Relaxed point defects in SiO2 (Ia-3)

Each is one defect in a periodic cell, named by the atoms that it adds and removes. Nearby atoms may have rearranged, and its site needn't be the most stable one. Unless it was free, the lattice is the bulk crystal's, which may come from another functional.

One interstitial Na atom (NaO128Si64, charge +1), relaxed in r2SCAN:
193
Lattice="8.4531 8.4531 -8.4531 8.4531 8.4531 8.4531 8.4531 -8.4531 -8.4531" pbc="T T T"
Si 17.801 0.927 -15.964
Si 13.621 0.929 -13.597
O 12.691 0.01 -12.69
O 14.811 1.534 -12.676
O 19.027 2.72 -12.687
O 21.136 4.238 -12.641
Si 11.774 -0.893 -11.757
Si 15.996 0.921 -11.755
Si 17.842 3.311 -11.753
Si 13.574 -3.28 -11.737
O 16.918 2.119 -11.164
O 12.706 -2.058 -11.115
O 11.182 0.046 -10.569
O 15.383 0.017 -10.555
O 18.449 4.22 -10.554
O 14.226 4.29 -10.593
O 12.757 2.145 -10.027
O 16.916 6.334 -9.983
Si 11.85 0.958 -9.412
Si 13.642 3.358 -9.4
Si 9.386 5.143 -9.362
Si 17.852 5.155 -9.371
Si 15.993 7.524 -9.38
Si 9.359 -3.299 -9.342
O 12.656 -4.211 -8.463
O 12.729 0.035 -8.466
O 10.671 1.589 -8.468
O 14.829 2.756 -8.478
O 8.486 4.182 -8.456
O 12.688 4.238 -8.48
O 19.062 5.782 -8.49
O 14.792 6.943 -8.461
O 8.465 -4.235 -8.422
O 10.549 -2.68 -8.431
O 14.803 -1.527 -8.449
O 8.554 -0.007 -8.423
O 16.954 4.254 -8.416
O 10.571 5.747 -8.436
O 23.255 6.928 -8.442
O 12.677 8.469 -8.423
O 21.147 8.465 -8.426
Si 9.521 0.951 -7.564
Si 7.525 -5.142 -7.514
Si 11.76 -3.287 -7.53
Si 13.62 -0.905 -7.535
Si 17.818 0.921 -7.53
Si 7.554 3.286 -7.539
Si 16.009 3.334 -7.525
Si 11.779 5.145 -7.535
Si 20.222 5.166 -7.539
Si 13.607 7.542 -7.524
Si 22.07 7.54 -7.52
O 8.418 -6.345 -6.897
O 12.673 -2.082 -6.943
O 8.478 2.056 -6.945
O 16.903 2.117 -6.929
O 12.698 6.335 -6.927
O 21.153 6.342 -6.924
O 11.179 4.208 -6.353
O 6.955 -4.187 -6.328
O 11.177 -4.193 -6.317
Na 7.422 -0.043 -6.344
O 10.031 0.001 -6.331
O 14.215 0.008 -6.333
O 6.946 4.185 -6.341
O 15.384 4.241 -6.334
O 19.552 4.297 -6.341
O 9.952 8.449 -6.333
O 14.22 8.463 -6.336
O 18.402 8.456 -6.331
O 22.68 8.46 -6.332
O 8.416 6.34 -5.765
O 8.501 -2.071 -5.721
O 12.683 2.105 -5.723
O 16.894 6.348 -5.715
O 12.703 10.59 -5.738
O 21.161 10.584 -5.74
Si 7.516 5.138 -5.154
Si 9.348 7.52 -5.153
Si 7.562 -3.29 -5.127
Si 9.526 -0.949 -5.097
Si 13.622 0.923 -5.131
Si 11.761 3.305 -5.138
Si 20.127 3.411 -5.117
Si 15.953 5.165 -5.127
Si 17.818 7.542 -5.123
Si 13.605 9.378 -5.144
Si 20.224 11.757 -5.13
O 6.38 1.377 -4.368
O 6.354 -2.642 -4.254
O 8.535 -0.003 -4.253
O 10.555 6.898 -4.265
O 12.669 8.446 -4.257
O 8.473 -4.187 -4.194
O 10.676 -1.575 -4.185
O 12.724 -0.012 -4.202
O 16.91 0.018 -4.223
O 14.806 1.538 -4.213
O 10.548 2.69 -4.246
O 18.954 2.751 -4.221
O 8.447 4.229 -4.24
O 12.647 4.232 -4.197
O 16.837 4.248 -4.174
O 21.023 4.332 -4.186
O 6.317 5.721 -4.234
O 14.745 5.773 -4.228
O 19.024 6.951 -4.207
O 8.448 8.432 -4.209
O 16.903 8.45 -4.186
O 14.786 9.97 -4.199
O 19.061 11.141 -4.182
O 4.091 0.173 -4.059
Si 5.151 -3.257 -3.334
Si 7.548 0.88 -3.334
Si 15.99 0.922 -3.29
Si 9.358 3.3 -3.328
Si 17.775 3.333 -3.275
Si 13.562 5.171 -3.294
Si 11.724 7.546 -3.347
Si 15.991 9.39 -3.285
Si 17.85 11.761 -3.298
Si 13.642 13.569 -3.269
Si 3.237 -0.896 -3.234
Si 11.855 -0.936 -3.248
O 4.238 -2.065 -2.726
O 8.414 2.108 -2.749
O 16.89 2.12 -2.665
O 12.641 6.371 -2.698
O 16.916 10.58 -2.688
O 12.766 -2.121 -2.638
O 6.943 -0.041 -2.157
O 11.064 8.514 -2.218
O 11.185 -0.022 -2.093
O 15.385 -0.013 -2.112
O 5.713 4.201 -2.126
O 9.949 4.203 -2.122
O 14.171 4.265 -2.089
O 18.404 4.256 -2.097
O 15.397 8.5 -2.053
O 14.225 12.635 -2.078
O 18.446 12.692 -2.11
O 2.614 -0.046 -2.004
O 4.179 2.103 -1.514
O 12.696 2.09 -1.538
O 8.433 6.336 -1.546
O 16.849 6.334 -1.462
O 12.679 10.545 -1.5
O 16.906 14.782 -1.497
Si 11.687 9.37 -0.993
Si 3.271 0.919 -0.869
Si 11.773 0.915 -0.901
Si 5.108 3.297 -0.918
Si 13.583 3.301 -0.923
Si 9.323 5.124 -0.941
Si 7.535 7.536 -0.922
Si 16.001 7.576 -0.879
Si 13.6 11.729 -0.886
Si 15.991 15.986 -0.911
O 12.552 8.302 -0.178
O 8.457 0.009 -0.028
O 16.901 0.018 -0.003
O 10.569 1.517 0.004
O 6.293 2.69 0.009
O 14.781 2.734 0.013
O 8.391 4.207 -0.037
O 12.613 4.168 -0.008
O 10.507 5.706 -0.002
O 8.458 8.443 0.005
O 10.553 9.976 -0.008
O 14.801 11.106 0.028
O 12.689 12.648 0.043
O 2.101 1.553 0.056
O 14.834 7.096 0.169
Si 9.363 0.918 0.916
Si 7.5 3.295 0.914
Si 11.682 5.069 0.907
Si 13.413 7.504 0.869
O 8.434 2.109 1.507
O 12.614 6.262 1.49
O 6.931 4.222 2.119
O 11.105 4.174 2.123
O 9.979 8.459 2.117
O 13.797 8.478 2.111
O 8.453 6.344 2.71
O 12.631 10.689 2.759
Si 3.327 3.327 3.32
Si 7.556 5.131 3.309
Si 9.365 7.543 3.311
Si 13.42 9.436 3.368
O 8.496 4.211 4.205
O 12.687 4.278 4.195
O 10.555 6.943 4.242
O 6.376 5.714 4.257
